Relaxed point defects in SrSbBiO6 (P312)

Each is one defect in a periodic cell, named by the atoms that it adds and removes. Nearby atoms may have rearranged, and its site needn't be the most stable one. Unless it was free, the lattice is the bulk crystal's, which may come from another functional.

Bi in place of one Sr atom (Bi17O96Sb16Sr15, charge +1), loosely relaxed in r2SCAN:
144
Lattice="0 -9.4124 -10.7522 0 -9.4124 10.7522 -10.8685 -9.4124 0" pbc="T T T"
O -1.038 -11.056 -9.284
O -6.11 -14.193 -9.205
O -3.66 -12.317 -9.241
Bi -8.151 -17.243 -8.109
Sb -5.438 -15.684 -8.058
Bi -5.428 -12.543 -8.072
Sb -2.723 -10.962 -8.132
O -9.804 -20.528 -6.984
O -7.478 -18.9 -6.997
O -9.93 -17.044 -6.985
O -1.765 -12.302 -7.014
O -4.339 -11.105 -6.966
O -2.018 -9.483 -6.994
O -7.089 -15.828 -6.942
O -4.737 -14.188 -6.93
O -7.194 -12.322 -6.921
Sr -8.166 -14.096 -5.375
Sr -2.709 -14.097 -5.376
Sr -0.013 -9.413 -5.397
O -8.841 -18.905 -3.853
O -9.102 -21.746 -3.832
O -6.51 -20.54 -3.835
O -6.376 -17.028 -3.837
O -9.238 -15.826 -3.838
O -3.785 -15.829 -3.807
O -6.136 -14.189 -3.824
O -0.697 -14.22 -3.793
O -3.682 -12.319 -3.833
O -6.538 -11.106 -3.79
O -1.084 -11.149 -3.843
O -3.402 -9.49 -3.842
O -0.952 -7.603 -3.848
O -0.691 -4.763 -3.812
O -9.111 -12.302 -3.747
Sb -8.156 -20.393 -2.706
Bi -8.157 -17.255 -2.713
Sb -5.438 -15.684 -2.693
Bi -0.001 -12.558 -2.684
Bi -5.45 -12.541 -2.683
Sb -2.719 -10.982 -2.702
Bi -2.72 -7.844 -2.703
Sb -0.004 -6.271 -2.695
Bi -2.721 -17.239 -2.637
Sb -0.016 -15.692 -2.625
Sb -8.155 -10.964 -2.622
Bi -0.012 -3.14 -2.633
O -7.199 -21.719 -1.557
O -9.788 -20.543 -1.56
O -7.479 -18.899 -1.57
O -9.924 -17.031 -1.567
O -7.073 -15.849 -1.56
O -1.773 -12.319 -1.557
O -4.349 -11.133 -1.552
O -2.029 -9.49 -1.565
O -4.483 -7.609 -1.553
O -1.637 -6.429 -1.56
O -10.179 -23.612 -1.518
O -4.351 -20.534 -1.52
O -1.948 -18.894 -1.47
O -4.499 -17.027 -1.532
O -1.646 -15.833 -1.489
O -10.177 -14.203 -1.532
O -4.765 -14.19 -1.549
O -7.216 -12.321 -1.515
O -9.834 -11.065 -1.47
O -7.458 -9.483 -1.486
O -1.771 -2.917 -1.489
Sr -8.128 -23.488 0.001
Sr -5.491 -18.82 -0.004
Bi -0.01 -18.822 0.005
Sr -8.134 -14.16 0.001
Sr -2.747 -14.072 -0.001
Sr -5.386 -9.408 0.004
Sr -0.003 -9.409 0
Sr -2.743 -4.751 0
O -9.225 -25.247 1.494
O -3.412 -18.893 1.481
O -0.912 -17.105 1.469
O -3.804 -15.825 1.526
O -6.119 -14.191 1.549
O -0.694 -14.204 1.517
O -9.102 -12.326 1.493
O -6.522 -11.119 1.526
O -8.923 -9.481 1.483
O -6.375 -7.617 1.536
O -0.697 -4.79 1.533
O -9.104 -21.731 1.555
O -6.527 -20.546 1.55
O -8.845 -18.903 1.564
O -6.392 -17.02 1.553
O -9.237 -15.841 1.561
O -3.678 -12.306 1.559
O -1.087 -11.133 1.558
O -3.396 -9.487 1.571
O -0.951 -7.617 1.566
O -3.802 -6.439 1.563
Sb -10.856 -25.106 2.624
Bi -2.734 -17.26 2.631
Bi -10.859 -12.553 2.635
Sb -8.167 -10.984 2.633
Sb -8.156 -20.395 2.701
Bi -8.155 -17.257 2.703
Sb -5.437 -15.682 2.688
Bi -0.005 -12.559 2.684
Bi -5.45 -12.54 2.691
Sb -2.717 -10.981 2.706
Bi -2.715 -7.845 2.713
Sb -0.002 -6.273 2.696
O -1.629 -15.852 3.739
O -10.179 -23.633 3.793
O -9.791 -20.562 3.843
O -7.471 -18.904 3.842
O -9.923 -17.019 3.847
O -4.479 -17.035 3.804
O -7.067 -15.835 3.834
O -10.185 -14.177 3.813
O -4.747 -14.19 3.823
O -7.239 -12.321 3.797
O -1.773 -12.336 3.831
O -4.362 -11.13 3.837
O -4.497 -7.614 3.838
O -1.636 -6.414 3.839
O -2.032 -9.494 3.855
Sr -10.861 -18.827 5.399
Sr -5.438 -18.822 5.377
Sr -8.161 -14.133 5.382
Sr -2.714 -14.132 5.373
Sr -5.434 -9.411 5.377
O -6.398 -17.035 6.947
O -3.809 -15.835 6.918
O -6.127 -14.19 6.93
O -8.858 -18.895 6.994
O -9.244 -15.852 7.01
O -3.637 -12.321 6.958
O -1.073 -11.114 6.99
O -3.395 -9.489 7.01
O -0.945 -7.632 6.988
Bi -8.143 -17.26 8.124
Sb -5.44 -15.685 8.064
Bi -5.427 -12.541 8.064
Sb -2.707 -10.989 8.127
O -7.069 -15.825 9.228
O -4.756 -14.193 9.203
O -9.96 -17.095 9.283

One Sr vacancy (Bi16O96Sb16Sr15, charge -2), loosely relaxed in r2SCAN:
143
Lattice="0 -9.4124 -10.7522 0 -9.4124 10.7522 -10.8685 -9.4124 0" pbc="T T T"
O -6.138 -14.193 -9.193
O -3.694 -12.333 -9.184
O -1.145 -11.201 -9.218
Bi -8.173 -17.281 -8.093
Sb -5.446 -15.692 -8.064
Bi -5.445 -12.552 -8.046
Sb -2.714 -10.993 -8.044
O -9.787 -20.536 -6.92
O -7.457 -18.898 -6.894
O -9.927 -17.026 -6.92
O -7.079 -15.863 -6.933
O -4.763 -14.207 -6.912
O -7.223 -12.324 -6.922
O -1.775 -12.339 -6.889
O -4.358 -11.152 -6.894
O -2.023 -9.495 -6.914
Sr -10.861 -18.814 -5.397
Sr -5.434 -18.821 -5.376
Sr -8.155 -14.137 -5.379
Sr -2.713 -14.137 -5.372
O -0.668 -14.18 -3.851
O -9.093 -12.339 -3.863
O -6.51 -11.151 -3.857
O -9.099 -21.716 -3.834
O -6.522 -20.536 -3.828
O -8.844 -18.891 -3.816
O -6.383 -17.032 -3.823
O -3.789 -15.863 -3.818
O -9.233 -15.837 -3.819
O -6.106 -14.207 -3.839
O -3.645 -12.323 -3.829
O -1.081 -11.104 -3.822
O -3.41 -9.482 -3.82
O -0.948 -7.61 -3.818
O -0.676 -4.769 -3.811
Sb -10.857 -25.094 -2.699
Sb -8.149 -20.385 -2.686
Bi -2.694 -17.281 -2.658
Bi -8.147 -17.25 -2.677
Sb -5.422 -15.692 -2.688
Bi -5.423 -12.552 -2.704
Bi -10.855 -12.519 -2.662
Bi -0.004 -12.537 -2.7
Sb -8.154 -10.993 -2.708
Sb -2.718 -10.973 -2.683
Bi -2.719 -7.832 -2.682
Sb -0.001 -6.262 -2.679
O -10.182 -23.574 -1.562
O -7.219 -21.746 -1.558
O -4.377 -20.563 -1.562
O -9.792 -20.524 -1.557
O -7.071 -15.817 -1.553
O -1.658 -15.762 -1.609
O -4.73 -14.193 -1.559
O -7.175 -12.334 -1.569
O -4.354 -11.122 -1.556
O -7.391 -9.506 -1.617
O -7.455 -18.899 -1.542
O -2.119 -18.92 -1.527
O -9.926 -17.033 -1.548
O -4.494 -17.022 -1.54
O -10.179 -14.204 -1.539
O -1.77 -12.313 -1.548
O -9.724 -11.199 -1.535
O -2.026 -9.481 -1.547
O -4.49 -7.625 -1.549
O -1.64 -6.418 -1.539
Sr -8.171 -23.556 -0.004
Sr -5.392 -18.831 -0.003
Sr -8.154 -14.078 -0.003
Sr -2.697 -14.144 0.005
Sr -5.476 -9.42 0.004
Sr 0.001 -9.409 0
Sr -2.713 -4.665 0.004
O -9.098 -21.725 1.549
O -8.842 -18.892 1.548
O -6.378 -17.037 1.55
O -0.978 -16.938 1.531
O -9.227 -15.83 1.54
O -3.805 -15.837 1.546
O -8.747 -9.507 1.526
O -3.413 -9.486 1.542
O -6.373 -7.609 1.541
O -0.942 -7.62 1.549
O -0.689 -4.792 1.539
O -9.209 -25.174 1.611
O -6.514 -20.535 1.557
O -3.477 -18.918 1.618
O -6.124 -14.202 1.564
O -0.686 -14.162 1.563
O -9.051 -12.378 1.611
O -3.65 -12.333 1.558
O -6.491 -11.151 1.562
O -1.076 -11.113 1.558
O -3.796 -6.404 1.554
Bi -10.864 -21.95 2.701
Sb -8.15 -20.385 2.684
Bi -2.683 -17.263 2.667
Bi -8.148 -17.244 2.684
Sb -10.867 -15.674 2.68
Sb -5.422 -15.696 2.691
Sb -0.01 -15.681 2.7
Bi -5.425 -12.557 2.702
Sb -8.144 -10.972 2.699
Sb -2.719 -10.973 2.686
Bi -2.721 -7.837 2.678
Bi -0.013 -3.107 2.662
O -9.787 -20.516 3.822
O -7.458 -18.894 3.821
O -9.921 -17.022 3.819
O -4.466 -17.031 3.82
O -7.062 -15.835 3.832
O -10.192 -14.181 3.812
O -4.731 -14.203 3.835
O -1.769 -12.305 3.833
O -4.346 -11.123 3.828
O -2.024 -9.479 3.817
O -4.485 -7.62 3.823
O -1.635 -6.424 3.82
O -10.2 -23.592 3.853
O -1.641 -15.828 3.862
O -7.183 -12.311 3.852
Sr -5.433 -18.809 5.376
Sr -8.175 -14.111 5.366
Sr -2.693 -14.111 5.387
Sr -0.006 -9.401 5.398
O -8.844 -18.907 6.914
O -6.402 -17.03 6.933
O -9.226 -15.827 6.891
O -3.805 -15.835 6.922
O -6.137 -14.203 6.918
O -3.686 -12.31 6.9
O -1.082 -11.126 6.918
O -3.412 -9.486 6.895
O -0.941 -7.612 6.919
Bi -8.185 -17.262 8.086
Sb -5.446 -15.696 8.062
Bi -5.443 -12.557 8.051
Sb -2.724 -10.972 8.052
O -1.817 -12.378 9.141
O -9.889 -16.938 9.222
O -7.062 -15.836 9.208
O -4.744 -14.202 9.189

One interstitial O atom (Bi16O97Sb16Sr16, charge -2), relaxed in r2SCAN:
145
Lattice="0 -9.4124 -10.7522 0 -9.4124 10.7522 -10.8685 -9.4124 0" pbc="T T T"
O -6.122 -14.27 -9.22
O -3.667 -12.359 -9.201
O -1.135 -11.094 -9.241
Bi -8.161 -17.256 -8.084
Sb -5.43 -15.716 -8.066
Bi -5.474 -12.58 -8.083
Sb -2.777 -10.976 -8.088
O -9.828 -20.47 -6.981
O -9.961 -17.108 -6.991
O -2.079 -9.481 -6.962
O -7.465 -18.901 -6.949
O -7.087 -15.839 -6.937
O -4.747 -14.218 -6.936
O -1.794 -12.281 -6.942
O -4.383 -11.142 -6.938
Sr -8.214 -13.985 -5.453
Sr -2.725 -14.084 -5.393
Sr -0.073 -9.408 -5.407
O -9.125 -21.766 -3.899
O -6.521 -20.587 -3.929
O -8.87 -18.904 -3.932
O -6.388 -17.007 -3.894
O -9.255 -15.807 -3.87
O -3.798 -15.824 -3.848
O -6.132 -14.178 -3.841
O -0.702 -14.21 -3.826
O -9.075 -12.334 -3.769
O -3.661 -12.315 -3.81
O -6.512 -11.118 -3.797
O -1.091 -11.141 -3.829
O -3.399 -9.49 -3.796
O -0.96 -7.609 -3.82
O -0.698 -4.775 -3.825
Sb -8.162 -20.404 -2.808
Bi -8.17 -17.255 -2.78
Bi -10.865 -21.973 -2.703
Bi -2.727 -17.261 -2.711
Sb -5.445 -15.69 -2.719
Sb -0.013 -15.702 -2.685
Bi -5.434 -12.553 -2.68
Sb -8.146 -10.977 -2.651
Sb -2.705 -10.98 -2.661
Sb 0.001 -6.268 -2.69
Bi -0.01 -3.121 -2.692
Bi -2.702 -7.858 -2.638
O -7.421 -18.913 -1.734
O -10.184 -23.614 -1.551
O -7.23 -21.737 -1.636
O -9.767 -20.532 -1.616
O -4.379 -20.535 -1.588
O -2.033 -18.904 -1.571
O -9.908 -17.043 -1.584
O -4.512 -17.045 -1.588
O -7.094 -15.846 -1.608
O -1.652 -15.839 -1.553
O -10.183 -14.186 -1.554
O -4.751 -14.21 -1.559
O -1.763 -12.346 -1.554
O -1.785 -2.908 -1.557
O -7.193 -12.319 -1.517
O -9.795 -11.119 -1.533
O -4.344 -11.142 -1.528
O -7.457 -9.485 -1.515
O -1.995 -9.503 -1.515
O -4.488 -7.617 -1.518
O -1.631 -6.402 -1.543
Sr -8.148 -23.44 0.023
Sr -0.018 -18.822 -0.014
Sr -8.149 -14.169 0.009
Sr -2.72 -14.102 0.016
Sr -5.411 -9.427 0.024
Sr -2.73 -4.709 0.012
Sr -5.672 -18.829 0.055
Sr -10.58 -18.884 0.241
O -8.068 -18.86 1.053
O -6.548 -20.747 1.443
O -9.246 -25.255 1.519
O -9.224 -21.612 1.477
O -3.491 -18.902 1.528
O -0.998 -17.044 1.499
O -6.384 -16.9 1.489
O -9.291 -15.855 1.512
O -9.12 -12.304 1.515
O -8.841 -9.48 1.513
O -3.804 -15.766 1.574
O -0.703 -14.201 1.563
O -6.139 -14.142 1.551
O -3.692 -12.313 1.56
O -1.105 -11.19 1.581
O -6.524 -11.11 1.553
O -3.405 -9.491 1.578
O -6.367 -7.667 1.563
O -0.916 -7.602 1.606
O -3.787 -6.452 1.553
O -0.71 -4.767 1.558
Sb -8.222 -20.305 2.616
Bi -8.217 -17.352 2.601
Bi -2.777 -17.253 2.648
Bi -0.038 -3.08 2.647
Sb -5.486 -15.67 2.689
Sb -0.032 -15.735 2.65
Sb -10.851 -15.634 2.741
Bi -5.458 -12.533 2.704
Sb -8.173 -10.969 2.666
Sb -2.721 -10.993 2.706
Bi -2.689 -7.846 2.707
O -9.772 -18.956 2.757
Bi -0.005 -12.588 2.769
O -7.306 -18.927 3.741
O -10.215 -23.731 3.822
O -7.22 -21.721 3.763
O -4.507 -17.01 3.825
O -7.11 -15.885 3.784
O -1.658 -15.888 3.807
O -4.793 -14.184 3.85
O -10.225 -14.066 3.827
O -7.256 -12.327 3.811
O -4.373 -11.118 3.836
O -4.478 -7.63 3.833
O -1.65 -6.391 3.847
O -1.823 -12.36 3.855
O -2.038 -9.504 3.858
O -9.781 -16.677 4.014
O -9.63 -21.041 4.113
Sr -10.684 -18.847 5.156
Sr -8.188 -14.24 5.306
Sr -5.432 -18.823 5.356
Sr -2.734 -14.175 5.367
Sr -5.441 -9.404 5.354
O -8.821 -18.902 6.947
O -6.12 -14.222 6.913
O -3.651 -12.34 6.903
O -1.071 -11.111 6.917
O -3.432 -9.494 6.912
O -0.938 -7.64 6.923
O -6.38 -17.041 6.956
O -3.79 -15.861 6.957
O -9.224 -15.83 6.968
Bi -5.438 -12.551 8.023
Sb -2.725 -10.978 8.043
Bi -8.152 -17.253 8.097
Sb -5.431 -15.691 8.081
O -9.933 -17.037 9.219
O -7.071 -15.821 9.224
O -4.747 -14.185 9.194
